Relaxed surfaces of Zr2Ge (I4/mcm)

Miller indices refer to the conventional cell with roughly a = 6.6 Å, c = 5.3 Å. A slab's termination, or an adsorbate's site, needn't be the most stable one. Unless it was free, the lattice is the bulk crystal's, which may come from another functional.

A (101) slab (8 Ge and 16 Zr atoms), relaxed in LDA:
24
Lattice="5.3318 0 0 1.3366 5.1615 0 0 0 30.2412" pbc="T T F"
Zr 4.642 4.882 7.676
Ge 0.676 0.506 7.761
Zr 2.039 2.869 8.365
Zr 4.607 2.289 9.522
Ge 6.059 4.675 9.977
Zr 2.044 0.273 10.322
Zr 2.006 2.844 11.633
Ge 4.68 3.61 12.016
Zr 4.749 0.837 12.42
Zr 1.907 0.187 13.7
Ge 3.324 2.576 14.09
Zr 5.99 3.352 14.482
Zr 4.659 0.764 15.759
Ge 1.993 1.54 16.152
Zr 3.41 3.928 16.541
Zr 5.9 3.279 17.821
Ge 0.637 0.505 18.225
Zr 3.311 1.272 18.608
Zr 3.273 3.843 19.919
Ge 5.926 4.602 20.264
Zr 0.71 1.826 20.719
Zr 3.278 1.247 21.876
Ge 4.641 3.609 22.481
Zr 2.011 4.395 22.566

A (112) slab (10 Ge and 20 Zr atoms), relaxed in LDA:
30
Lattice="5.3318 0 0 0 9.2306 0 0 0 25.6853" pbc="T T F"
Zr 2.04 2.308 7.779
Ge 0.666 4.627 8.049
Ge 0.666 9.219 8.049
Zr 3.32 5.41 8.34
Zr 3.32 8.436 8.34
Zr 4.644 2.308 9.003
Zr 0.731 6.923 9.627
Zr 2.023 0.855 10.51
Zr 2.023 3.761 10.51
Ge 4.708 4.625 10.555
Ge 4.708 9.221 10.555
Zr 3.229 6.923 11.199
Zr 4.738 2.308 12.127
Ge 3.327 4.631 12.843
Zr 0.661 5.512 12.843
Zr 0.661 8.334 12.843
Ge 3.327 9.215 12.843
Zr 1.916 2.308 13.558
Zr 3.425 6.923 14.487
Ge 1.945 4.625 15.13
Ge 1.945 9.221 15.13
Zr 4.631 0.855 15.175
Zr 4.631 3.761 15.175
Zr 0.59 6.923 16.058
Zr 2.01 2.308 16.682
Zr 3.334 5.41 17.345
Zr 3.334 8.436 17.345
Ge 0.656 4.627 17.636
Ge 0.656 9.219 17.636
Zr 4.613 2.308 17.906

A (211) slab (10 Ge and 20 Zr atoms), relaxed in LDA:
30
Lattice="5.3318 0 0 1.3219 8.3284 0 0 0 26.5254" pbc="T T F"
Ge 2.125 7.293 7.484
Zr 4.695 3.662 7.889
Zr 2 1.49 8.121
Zr 4.681 6.899 8.257
Zr 1.942 4.786 8.592
Ge 4.694 0.937 8.657
Ge 3.333 2.873 10.102
Zr 2.073 7.431 10.309
Zr 4.674 5.278 10.629
Zr 0.66 2.409 10.753
Zr 3.258 0.276 11.059
Ge 2.007 4.81 11.36
Ge 5.98 6.735 12.633
Zr 3.411 2.933 12.881
Zr 0.67 0.801 13.163
Zr 3.31 6.259 13.362
Zr 5.901 4.127 13.644
Ge 3.332 0.325 13.893
Ge 1.973 2.25 15.166
Zr 6.054 6.784 15.467
Zr 3.32 4.651 15.772
Zr 4.638 1.782 15.897
Zr 3.23 7.958 16.216
Ge 5.979 4.187 16.423
Zr 2.038 2.274 17.934
Ge 4.618 6.123 17.868
Zr 4.632 0.161 18.268
Zr 1.98 5.57 18.404
Zr 4.617 3.398 18.636
Ge 3.177 8.096 19.041

A (001) slab (10 Ge and 20 Zr atoms), relaxed in LDA:
30
Lattice="6.5271 0 0 0 6.5271 0 0 0 28.3479" pbc="T T F"
Ge 0 0 7.621
Zr 2.235 1.018 8.92
Zr 5.509 2.235 8.92
Zr 1.018 4.292 8.92
Zr 4.292 5.509 8.92
Ge 3.264 3.264 10.067
Ge 0 0 10.171
Zr 4.291 1.031 11.473
Zr 1.031 2.236 11.473
Zr 5.496 4.291 11.473
Zr 2.236 5.496 11.473
Ge 3.264 3.264 12.833
Ge 0 0 12.854
Zr 2.267 1.002 14.174
Zr 5.525 2.267 14.174
Zr 1.002 4.26 14.174
Zr 4.26 5.525 14.174
Ge 0 0 15.494
Ge 3.264 3.264 15.515
Zr 4.291 1.031 16.875
Zr 1.031 2.236 16.875
Zr 5.496 4.291 16.875
Zr 2.236 5.496 16.875
Ge 0 0 18.177
Ge 3.264 3.264 18.281
Zr 2.235 1.018 19.428
Zr 5.509 2.235 19.428
Zr 1.018 4.292 19.428
Zr 4.292 5.509 19.428
Ge 0 0 20.727

A (110) slab (6 Ge and 12 Zr atoms), relaxed in LDA with the first 6 atoms held:
18
Lattice="5.3318 0 0 2.6585 4.6217 0 0 0 27.406" pbc="T T F"
Zr 0.751 0.434 12.115
Zr 3.244 1.876 12.115
Zr 5.993 3.466 13.555
Ge 4.663 1.155 14.423
Ge 3.327 3.466 14.423
Zr 1.998 1.155 15.291
Zr 4.752 2.749 7.597
Zr 7.233 4.184 7.597
Zr 1.998 1.155 8.812
Ge 4.663 1.155 9.819
Ge 3.327 3.466 9.819
Zr 5.993 3.466 10.645
Zr 4.743 2.743 16.747
Zr 7.243 4.189 16.747
Zr 1.998 1.155 18.181
Ge 4.663 1.155 19.067
Ge 3.327 3.466 19.067
Zr 5.993 3.466 19.678

A (312) slab (14 Ge and 28 Zr atoms), relaxed in LDA:
42
Lattice="5.3318 0 0 -0.0148 13.0631 0 0 0 26.0253" pbc="T T F"
Zr 3.337 3.164 7.674
Zr 0.766 5.218 7.796
Ge 0.688 2.417 8.011
Ge 3.455 8.87 8.089
Zr 3.336 6.183 8.686
Zr 0.681 8.354 8.77
Zr 4.658 11.214 9.184
Zr 2.035 0.379 9.335
Ge 2.029 10.599 9.604
Ge 4.727 4.047 9.826
Zr 4.586 1.306 10.239
Zr 2.045 3.464 10.36
Zr 0.702 6.314 10.78
Zr 3.423 8.485 10.885
Ge 3.375 5.715 11.409
Ge 0.653 12.217 11.396
Zr 0.591 9.494 11.832
Zr 3.311 11.634 11.962
Zr 1.998 1.406 12.377
Zr 4.752 3.565 12.535
Ge 4.661 0.8 12.999
Ge 1.993 7.367 13.026
Zr 1.902 4.601 13.49
Zr 4.656 6.761 13.648
Zr 3.328 9.596 14.064
Zr 0.716 11.736 14.193
Ge 3.279 2.451 14.617
Ge 0.654 9.013 14.629
Zr 3.216 12.745 15.14
Zr 0.62 1.853 15.245
Zr 4.609 4.703 15.666
Zr 2.067 6.861 15.787
Ge 1.927 4.119 16.199
Ge 4.61 10.631 16.422
Zr 4.619 7.787 16.69
Zr 1.981 10.015 16.842
Zr 3.318 1.983 17.34
Zr 0.626 12.876 17.256
Ge 3.184 12.36 17.936
Ge 0.634 5.749 18.014
Zr 0.555 2.949 18.229
Zr 3.317 5.003 18.351

A (332) slab (16 Ge and 32 Zr atoms), relaxed in LDA:
48
Lattice="9.2306 0 0 0 9.2434 0 0 0 24.5013" pbc="T T F"
Ge 4.677 1.048 7.519
Ge 9.169 1.048 7.519
Zr 6.923 2.746 7.593
Zr 5.548 5.867 7.76
Zr 8.298 5.867 7.76
Zr 6.923 8.832 7.838
Ge 0.048 3.434 8.803
Ge 4.567 3.434 8.803
Zr 2.308 1.822 8.879
Zr 2.308 5.134 8.891
Zr 0.781 8.09 8.95
Zr 3.834 8.09 8.95
Zr 5.475 1.162 10.228
Zr 8.371 1.162 10.228
Zr 6.923 7.34 10.228
Zr 6.923 4.182 10.303
Ge 0.001 5.756 10.307
Ge 4.614 5.756 10.307
Zr 2.308 0.42 11.439
Zr 0.89 3.458 11.529
Zr 3.726 3.458 11.529
Ge 4.622 8.089 11.62
Ge 9.224 8.089 11.62
Zr 2.308 6.503 11.665
Zr 6.923 2.74 12.837
Ge 0.007 1.154 12.881
Ge 4.608 1.154 12.881
Zr 5.505 5.785 12.972
Zr 8.341 5.785 12.972
Zr 6.923 8.824 13.062
Ge 4.617 3.488 14.195
Ge 9.229 3.488 14.195
Zr 2.308 5.062 14.198
Zr 2.308 1.903 14.273
Zr 0.86 8.082 14.273
Zr 3.755 8.082 14.273
Zr 5.397 1.154 15.551
Zr 8.449 1.154 15.551
Zr 6.923 4.109 15.61
Zr 6.923 7.422 15.623
Ge 4.664 5.809 15.699
Ge 9.182 5.809 15.699
Zr 2.308 0.412 16.663
Zr 0.933 3.377 16.742
Zr 3.682 3.377 16.742
Zr 2.308 6.497 16.908
Ge 0.062 8.195 16.982
Ge 4.553 8.195 16.982

A (111) slab (24 Ge and 48 Zr atoms), relaxed in LDA:
72
Lattice="9.2306 0 0 0 14.1149 0 0 0 25.4748" pbc="T T F"
Zr 5.528 1.588 7.765
Zr 8.318 1.588 7.765
Zr 6.923 4.428 8.301
Ge 4.67 5.907 8.269
Ge 9.176 5.907 8.269
Ge 4.647 13.111 8.261
Ge 9.199 13.111 8.261
Zr 2.308 11.763 8.401
Zr 6.923 7.545 8.608
Zr 2.308 0.567 8.708
Zr 0.788 3.503 9.299
Zr 3.827 3.503 9.299
Zr 5.462 10.652 9.334
Zr 8.384 10.652 9.334
Zr 2.308 6.431 9.75
Zr 6.923 13.541 9.81
Ge 0.041 8.032 9.915
Ge 4.574 8.032 9.915
Ge 0.006 0.974 10.231
Ge 4.609 0.974 10.231
Zr 6.923 2.541 10.414
Zr 2.308 9.674 10.388
Zr 5.486 5.541 10.949
Zr 8.36 5.541 10.949
Zr 0.86 12.587 10.992
Zr 3.756 12.587 10.992
Zr 6.923 8.515 11.527
Zr 2.308 1.449 11.712
Ge 4.623 3.005 11.914
Ge 9.223 3.005 11.914
Ge 4.629 10.071 11.876
Ge 9.217 10.071 11.876
Zr 2.308 4.592 12.016
Zr 6.923 11.679 12.059
Zr 0.892 7.56 12.615
Zr 3.723 7.56 12.615
Zr 5.507 0.519 12.86
Zr 8.339 0.519 12.86
Zr 2.308 10.514 13.416
Zr 6.923 3.487 13.459
Ge 0.008 5.073 13.561
Ge 4.608 5.073 13.561
Ge 0.013 12.122 13.599
Ge 4.602 12.122 13.599
Zr 6.923 6.629 13.763
Zr 2.308 13.678 13.948
Zr 0.87 2.537 14.525
Zr 3.745 2.537 14.525
Zr 5.475 9.607 14.483
Zr 8.371 9.607 14.483
Zr 2.308 5.538 15.06
Zr 6.923 12.52 15.087
Ge 4.621 7.104 15.244
Ge 9.225 7.104 15.244
Ge 4.656 0.046 15.56
Ge 9.19 0.046 15.56
Zr 6.923 1.647 15.725
Zr 2.308 8.653 15.665
Zr 0.846 11.542 16.141
Zr 3.769 11.542 16.141
Zr 5.403 4.575 16.175
Zr 8.442 4.575 16.175
Zr 6.923 7.511 16.767
Zr 2.308 0.534 16.867
Zr 6.923 10.431 17.074
Ge 0.055 2.172 17.206
Ge 4.561 2.172 17.206
Zr 2.308 3.65 17.174
Ge 0.032 9.083 17.213
Ge 4.584 9.083 17.213
Zr 0.913 6.49 17.71
Zr 3.703 6.49 17.71

A (103) slab (12 Ge and 24 Zr atoms), relaxed in LDA:
36
Lattice="6.5271 0 0 -3.2635 10.148 0 0 0 24.7665" pbc="T T F"
Zr 1.053 2.191 7.731
Ge -0.01 6.744 7.748
Zr 4.192 0.993 8.051
Ge 3.265 3.498 8.406
Zr -1.039 9.207 8.445
Zr 2.219 8.011 8.753
Zr 4.31 5.958 9.233
Ge -0.015 0.306 9.288
Zr 1.047 4.842 9.501
Zr 5.509 2.844 10.024
Ge -0.011 7.336 10.226
Zr 2.214 1.667 10.402
Zr 1.026 9.841 10.914
Ge 3.26 4.171 11.096
Zr -2.244 8.672 11.231
Zr 2.246 6.697 11.727
Ge -0.019 1.054 11.932
Zr -1.016 5.515 12.078
Zr 1.016 3.592 12.689
Ge 0.019 8.052 12.835
Zr 4.281 2.409 13.039
Zr 2.244 0.434 13.536
Ge 3.267 4.935 13.671
Zr 2.237 9.414 13.852
Zr -2.214 7.439 14.365
Ge 0.011 1.77 14.54
Zr 1.018 6.262 14.743
Zr -1.047 4.265 15.265
Zr 2.218 3.148 15.533
Ge 0.015 8.8 15.478
Zr 4.308 1.095 16.013
Zr -2.224 10.047 16.322
Ge 3.262 5.608 16.36
Zr 2.335 8.113 16.716
Ge 0.01 2.363 17.019
Zr -1.053 6.915 17.035

A (321) slab (12 Ge and 24 Zr atoms), relaxed in LDA with the first 15 atoms held:
36
Lattice="5.3318 0 0 -1.3514 12.442 0 0 0 25.1253" pbc="T T F"
Zr 1.998 2.463 10.716
Ge 3.327 4.931 10.768
Zr 0.736 11.555 10.929
Zr 4.581 0.453 11.464
Ge 1.99 7.077 11.625
Zr 3.319 9.545 11.676
Zr -0.676 6.755 12.431
Ge 0.654 9.223 12.482
Zr 4.746 3.405 12.643
Zr 1.907 4.745 13.178
Ge -0.683 11.369 13.339
Zr 1.998 1.395 13.391
Zr 1.983 11.047 14.145
Ge 4.663 1.073 14.196
Zr 2.073 7.697 14.358
Zr 0.711 3.043 7.716
Zr 3.25 4.209 8.139
Ge 0.806 10.891 8.183
Zr 3.336 1.075 8.288
Ge 0.693 0.58 8.967
Zr 3.348 10.632 9.036
Zr 3.395 7.315 9.29
Zr 0.624 8.654 9.763
Zr 0.657 5.297 9.867
Ge 4.676 2.781 9.995
Zr -0.791 9.03 14.877
Ge 3.361 3.224 15.111
Zr 4.652 5.702 15.157
Zr 0.719 2.804 15.818
Ge 1.973 5.346 15.947
Zr -0.631 11.988 16.023
Zr 3.299 0.759 16.496
Ge 0.597 7.558 16.83
Zr 1.94 9.961 16.779
Zr 3.281 7.34 17.382
Ge -0.811 9.785 17.608

A (321) slab (24 Ge and 48 Zr atoms), relaxed in LDA:
72
Lattice="5.3318 0 0 2.629 24.8839 0 0 0 25.8214" pbc="T T F"
Zr 0.683 3.118 7.839
Ge 6.148 10.702 8.205
Ge 4.786 23.393 8.2
Zr 3.226 4.269 8.305
Zr 2.076 13.158 8.337
Zr 3.339 1.148 8.363
Ge 4.764 12.932 8.87
Ge 0.697 0.634 9.01
Zr 3.393 10.539 9.043
Zr 7.333 23.133 9.033
Zr 7.322 19.909 9.271
Zr 3.404 7.243 9.437
Ge 3.336 15.249 9.672
Zr 4.582 21.132 9.761
Zr 5.976 8.546 9.855
Zr 4.578 17.837 9.892
Zr 0.648 5.285 10.028
Ge 4.66 2.809 10.139
Zr 5.985 14.883 10.494
Ge 1.926 17.39 10.53
Zr 1.979 2.477 10.816
Zr 6.125 11.511 10.9
Ge 3.316 4.914 10.973
Zr 4.719 24.042 10.956
Zr 3.278 12.898 11.292
Zr 4.593 0.438 11.477
Ge 5.949 19.54 11.597
Zr 3.354 9.468 11.708
Zr 7.31 21.988 11.661
Ge 1.978 7.027 11.794
Zr 3.279 19.206 12.318
Zr 3.368 15.875 12.425
Ge 4.638 21.671 12.478
Zr 4.652 6.748 12.563
Ge 6.015 9.209 12.552
Zr 4.763 3.417 12.84
Zr 5.871 17.174 12.982
Ge 4.619 11.383 13.269
Zr 5.982 13.844 13.258
Ge 3.293 23.805 13.344
Zr 1.935 4.717 13.396
Zr 2.023 1.386 13.503
Ge 3.324 13.565 14.028
Zr 1.948 11.124 14.114
Ge 4.685 1.052 14.224
Zr 5.953 23.488 14.16
Zr 6.041 20.154 14.345
Zr 2.024 7.694 14.529
Ge 1.986 15.678 14.849
Zr 4.509 9.081 14.921
Zr 3.212 21.434 14.865
Zr 3.323 18.115 15.005
Ge 3.376 3.202 15.291
Zr 4.649 5.709 15.327
Ge 5.974 17.783 15.683
Zr 4.654 15.307 15.793
Zr 0.725 2.755 15.929
Zr 4.658 12.046 15.966
Ge 1.966 5.343 16.149
Zr 3.349 24.344 16.061
Zr 1.899 13.349 16.384
Zr 3.312 0.683 16.55
Zr 1.909 10.053 16.778
Ge 4.605 19.958 16.811
Zr 5.93 22.343 16.788
Ge 5.87 7.66 16.951
Zr 3.227 7.433 17.484
Zr 2.076 16.323 17.516
Zr 7.295 19.444 17.458
Ge 4.486 9.89 17.616
Ge 3.145 22.083 17.621
Zr 4.62 17.474 17.983
